Relaxed surfaces of K2S3 (Cmc21)

Miller indices refer to the conventional cell with roughly a = 7.2 Å, b = 9.9 Å, c = 7.3 Å. A slab's termination, or an adsorbate's site, needn't be the most stable one. Unless it was free, the lattice is the bulk crystal's, which may come from another functional.

A (001) slab (8 K and 12 S atoms), relaxed in r2SCAN+rVV10 with the first 8 atoms held:
20
Lattice="6.1428 0 0 -1.844 5.8595 0 0 0 28.8724" pbc="T T F"
K 2.989 2.314 11.775
S -0.107 2.516 12.621
S 1.867 5.206 12.621
K -1.23 5.409 13.775
S 3.783 1.731 15.098
K 1.31 3.546 15.434
S 2.432 0.653 16.279
S 4.406 3.343 16.279
S 3.637 1.838 7.84
K 1.189 3.634 8.155
S 2.369 0.701 9.031
S 4.342 3.389 9.031
K 5.492 0.478 9.972
S 0.495 4.144 11.454
K 5.528 0.451 17.369
S 0.555 4.099 18.84
K 3.007 2.3 18.995
S -0.101 2.484 20.01
S 1.899 5.21 20.01
K -1.158 5.357 20.993

A (110) slab (12 K and 18 S atoms), relaxed in r2SCAN+rVV10:
30
Lattice="6.1428 0 0 0 7.3178 0 0 0 32.2379" pbc="T T F"
S 4.525 2.758 7.862
K 1.477 3.492 7.956
S 5.626 1.43 9.021
K 4.871 5.404 9.667
S 1.78 6.141 9.813
S 0.095 2.478 10.727
K 3.16 1.638 10.833
S 2.362 4.957 11.443
S 3.713 6.141 12.527
K 0.639 7.283 12.753
K 5.523 3.632 13.65
S 2.439 2.476 13.829
S 3.779 1.293 14.918
K 2.99 5.291 15.503
S 6.039 6.135 15.708
S 4.403 2.476 16.53
K 1.309 1.632 16.734
S 0.519 4.951 17.319
S 1.86 6.134 18.409
K 4.918 7.291 18.588
K 3.66 3.624 19.485
S 0.586 2.482 19.711
S 1.936 1.298 20.795
K 1.139 5.297 21.405
S 4.204 6.137 21.511
S 2.519 2.483 22.424
K 5.57 1.745 22.571
S 4.815 5.089 23.217
K 2.822 7.151 24.282
S 5.917 6.417 24.376

A (111) slab (12 K and 18 S atoms), relaxed in r2SCAN+rVV10 with the first 10 atoms held:
30
Lattice="6.1428 0 0 1.844 9.3746 0 0 0 28.3736" pbc="T T F"
K 4.833 6.365 12.354
S 1.737 6.899 13.04
S 2.359 4.968 13.56
S 2.432 1.545 13.873
S 5.627 9.323 13.975
K 5.529 2.572 14.436
S 3.711 5.217 15.14
K 3.154 8.451 15.602
K 6.756 5.991 16.02
S 6.25 9.238 15.973
K 4.678 1.039 7.878
S 1.619 1.121 8.531
S 4.235 8.607 8.976
S 4.369 5.287 9.324
S 5.619 3.646 9.498
K 1.28 6.179 9.776
S 5.592 8.9 10.552
K 3.078 2.8 10.984
K 0.625 0.253 11.436
S 6.193 3.491 11.505
K 2.986 2.701 16.876
S 6.083 3.234 17.632
S 0.551 1.338 18.272
S 2.408 7.228 18.42
S 3.817 5.683 18.55
K 5.295 8.358 19.014
S 1.778 1.662 19.948
K 1.345 4.91 20.134
K 4.786 2.524 20.39
S 4.428 5.635 20.566

A (221) slab (16 K and 24 S atoms), relaxed in r2SCAN+rVV10 with the first 13 atoms held:
40
Lattice="6.1428 0 0 1.844 15.7649 0 0 0 27.3362" pbc="T T F"
S 2.359 5.265 12.059
K 3.154 9.191 13.003
S 6.25 10.051 13.13
K 4.833 13.046 13.22
S 2.432 2.08 13.352
S 3.711 5.962 13.499
K 5.529 3.226 13.593
S 1.737 13.755 13.721
S 3.783 0.582 13.913
K 6.756 6.958 14.117
S 2.359 12.059 14.779
K 1.31 0.22 15.723
S 4.406 1.08 15.85
K 6.574 15.678 7.765
S 4.504 4.618 7.911
S 1.668 0.229 8.34
K 1.457 5.275 8.275
S 5.61 2.964 8.503
S 4.252 14.28 9.281
K 3.129 2.476 10.271
S 6.206 3.289 10.479
K 4.849 6.394 10.575
S 4.325 11.15 10.623
S 5.601 14.963 10.739
K 7.398 12.087 10.78
S 1.766 6.971 11.001
S 5.577 9.605 11.196
K 0.647 0.148 11.384
K 2.973 4.047 15.94
S 2.349 8.788 16.075
S 3.591 12.799 16.326
S 6.05 4.733 16.385
K 5.244 9.974 16.354
S 3.728 7.311 16.641
K 6.615 13.772 16.582
S 0.525 3.109 17.552
K 1.232 7.008 18.387
S 4.315 7.768 18.603
S 1.593 3.899 19.151
K 4.636 4.61 19.281

A (112) slab (16 K and 24 S atoms), relaxed in r2SCAN+rVV10 with the first 15 atoms held:
40
Lattice="6.1428 0 0 -2.4548 13.816 0 0 0 29.2363" pbc="T T F"
S 0.107 3.459 12.146
S -0.588 8.787 13.132
S 1.329 13.047 13.393
S 2.432 0.771 13.824
K 4.833 5.823 13.987
K 2.458 9.226 14.219
K -1.145 11.686 14.639
K 5.529 1.554 14.696
S 2.359 4.105 14.663
S 1.737 6.099 14.811
S 1.951 12.305 15.249
S 3.711 3.817 16.236
S -0.515 8.077 16.496
S 4.276 9.617 16.928
K 2.989 0.853 17.091
K 4.744 2.239 7.932
S 2.401 0.328 8.404
S 1.669 2.269 8.565
S 3.663 0.046 10.044
S -0.547 4.271 10.333
S 4.339 5.855 10.779
K 0.498 10.956 10.874
K 0.554 0.349 10.953
K 3.101 2.908 11.469
K 1.269 6.497 11.46
S 4.223 9.111 11.554
S 3.522 11.061 11.791
K 0.613 4.312 17.249
K 3.159 6.731 17.62
K 1.034 10.427 17.804
S -0.055 1.163 17.968
S -1.902 12.974 17.959
S 0.134 7.334 18.362
S 3.865 3.229 19.638
S -0.657 12.736 19.64
S 2.487 4.764 20.022
K 2.352 13.409 20.341
K 1.392 1.947 20.812
K -0.65 5.523 20.82
S 4.486 2.526 21.523
